Relaxed surfaces of CrNb4S8 (P63/mmc)

Miller indices refer to the conventional cell with roughly a = 6.7 Å, c = 12.1 Å. A slab's termination, or an adsorbate's site, needn't be the most stable one. Unless it was free, the lattice is the bulk crystal's, which may come from another functional.

A (0001) slab (4 Cr, 16 Nb and 32 S atoms), relaxed in RPBE:
52
Lattice="6.731 0 0 0 11.6639 0 0 0 27.1056" pbc="T T F"
Cr 3.366 5.821 7.604
S 1.694 0.982 8.925
S 5.037 0.982 8.925
S 3.366 3.847 8.906
S 0 3.875 8.869
S 1.655 6.816 8.909
S 5.076 6.816 8.909
S 0 9.721 8.929
S 3.366 9.732 8.887
Nb 0 0.014 10.44
Nb 1.616 2.936 10.489
Nb 5.115 2.936 10.489
Nb 0 5.745 10.491
Nb 3.366 5.825 10.488
Nb 1.729 8.79 10.492
Nb 5.002 8.79 10.492
Nb 3.366 11.625 10.49
S 3.366 3.893 12.044
S 1.691 6.796 12.044
S 5.04 6.796 12.044
S 1.661 0.964 12.055
S 5.07 0.964 12.055
S 0 3.884 12.084
S 3.366 9.725 12.069
S 0 9.756 12.051
Cr 3.366 5.825 13.546
Cr 0 0.006 13.559
S 3.366 1.946 15.023
S 1.704 4.866 15.047
S 5.027 4.866 15.047
S 0 7.773 15.036
S 0 1.937 15.061
S 3.366 7.743 15.052
S 1.674 10.701 15.063
S 5.057 10.701 15.063
Nb 0 0.008 16.622
Nb 3.366 0.085 16.617
Nb 1.748 2.894 16.617
Nb 4.983 2.894 16.617
Nb 0 5.871 16.61
Nb 1.637 8.706 16.613
Nb 5.094 8.706 16.613
Nb 3.366 5.82 16.66
S 0 1.987 18.203
S 3.366 1.959 18.236
S 1.673 4.853 18.177
S 5.058 4.853 18.177
S 0 7.76 18.216
S 3.366 7.773 18.175
S 1.711 10.679 18.201
S 5.02 10.679 18.201
Cr 0 0.015 19.503

A (0001) slab with OH added as an adsorbate (4 Cr, 1 H, 16 Nb, 1 O and 32 S atoms, net moment 1.3 μB), relaxed in RPBE with the first 27 atoms held:
54
Lattice="6.731 0 0 0 11.6639 0 0 0 27.1056" pbc="T T F"
Cr 3.366 5.821 6.354
S 0 3.875 7.619
S 3.366 9.732 7.637
S 1.694 0.982 7.675
S 5.037 0.982 7.675
S 3.366 3.847 7.656
S 1.655 6.816 7.659
S 5.076 6.816 7.659
S 0 9.721 7.679
Nb 0 0.014 9.19
Nb 1.616 2.936 9.239
Nb 5.115 2.936 9.239
Nb 0 5.745 9.241
Nb 3.366 5.825 9.238
Nb 1.729 8.79 9.242
Nb 5.002 8.79 9.242
Nb 3.366 11.625 9.24
S 1.661 0.964 10.805
S 5.07 0.964 10.805
S 0 3.884 10.834
S 3.366 3.893 10.794
S 1.691 6.796 10.794
S 5.04 6.796 10.794
S 3.366 9.725 10.819
S 0 9.756 10.801
Cr 0 0.006 12.309
Cr 3.366 5.825 12.296
S 0.003 1.928 13.822
S 3.379 1.945 13.803
S 1.711 4.865 13.784
S 5.043 4.855 13.778
S 3.374 7.741 13.786
S 0.019 7.769 13.776
S 1.684 10.708 13.814
S 5.087 10.702 13.837
Nb 6.728 5.854 15.346
Nb 0.035 0.006 15.418
Nb 3.357 0.051 15.378
Nb 1.736 2.917 15.353
Nb 5.015 2.925 15.372
Nb 3.389 5.813 15.394
Nb 1.663 8.726 15.355
Nb 5.098 8.666 15.353
S 1.68 4.871 16.91
S 5.069 4.868 16.935
S 0.024 7.747 16.945
S 3.366 7.758 16.916
S 5.051 10.601 16.924
S 1.708 10.675 16.943
S 0.034 2.023 16.983
S 3.337 1.999 17.024
Cr 5.089 0.898 18.047
O 5.066 0.591 19.806
H 5.147 11.348 20.153

A (0001) slab (4 Cr, 16 Nb and 32 S atoms, net moment 0.7 μB), relaxed in RPBE with the first 27 atoms held:
52
Lattice="6.731 0 0 0 11.6639 0 0 0 27.1056" pbc="T T F"
Cr 3.366 5.821 6.354
S 0 3.875 7.619
S 3.366 9.732 7.637
S 1.694 0.982 7.675
S 5.037 0.982 7.675
S 3.366 3.847 7.656
S 1.655 6.816 7.659
S 5.076 6.816 7.659
S 0 9.721 7.679
Nb 0 0.014 9.19
Nb 1.616 2.936 9.239
Nb 5.115 2.936 9.239
Nb 0 5.745 9.241
Nb 3.366 5.825 9.238
Nb 1.729 8.79 9.242
Nb 5.002 8.79 9.242
Nb 3.366 11.625 9.24
S 1.661 0.964 10.805
S 5.07 0.964 10.805
S 0 3.884 10.834
S 3.366 3.893 10.794
S 1.691 6.796 10.794
S 5.04 6.796 10.794
S 3.366 9.725 10.819
S 0 9.756 10.801
Cr 0 0.006 12.309
Cr 3.366 5.825 12.296
S 3.378 1.933 13.826
S 6.727 1.911 13.84
S 1.704 4.871 13.771
S 5.04 4.852 13.779
S 3.372 7.743 13.787
S 0.019 7.772 13.775
S 1.679 10.703 13.84
S 5.084 10.714 13.859
Nb 6.728 5.852 15.34
Nb 3.351 0.043 15.417
Nb 1.729 2.949 15.358
Nb 5.012 2.926 15.392
Nb 3.382 5.812 15.389
Nb 1.661 8.719 15.363
Nb 5.102 8.655 15.358
Nb 0.031 11.66 15.458
S 1.676 4.892 16.918
S 5.066 4.87 16.938
S 0.023 7.732 16.949
S 3.365 7.745 16.919
S 0.093 2.041 16.979
S 3.276 2.031 17.022
S 5.045 10.53 16.968
S 1.704 10.653 16.974
Cr 5.066 0.931 17.787
